Relaxed surfaces of Sr2RhO4 (I41/acd)

Miller indices refer to the conventional cell with roughly a = 5.4 Å, c = 25.8 Å. A slab's termination, or an adsorbate's site, needn't be the most stable one. Unless it was free, the lattice is the bulk crystal's, which may come from another functional.

A (001) slab (16 O, 4 Rh and 8 Sr atoms, net moment 4 μB), relaxed in r2SCAN:
28
Lattice="5.4479 0 0 0 5.4479 0 0 0 25.977" pbc="T T F"
O 0 1.362 7.701
O 2.724 4.086 7.701
Sr 2.724 1.362 7.853
Sr 0 4.086 7.853
O 1.662 0.3 9.736
Rh 0 1.362 9.738
O 3.786 2.424 9.736
O 1.062 3.024 9.736
Rh 2.724 4.086 9.738
O 4.386 5.148 9.736
Sr 2.724 1.362 11.678
Sr 0 4.086 11.678
O 0 1.362 11.81
O 2.724 4.086 11.81
O 2.724 1.362 14.167
O 0 4.086 14.167
Sr 0 1.362 14.299
Sr 2.724 4.086 14.299
O 4.386 0.3 16.241
Rh 2.724 1.362 16.239
O 1.062 2.424 16.241
O 3.786 3.024 16.241
Rh 0 4.086 16.239
O 1.662 5.148 16.241
Sr 0 1.362 18.124
Sr 2.724 4.086 18.124
O 2.724 1.362 18.276
O 0 4.086 18.276
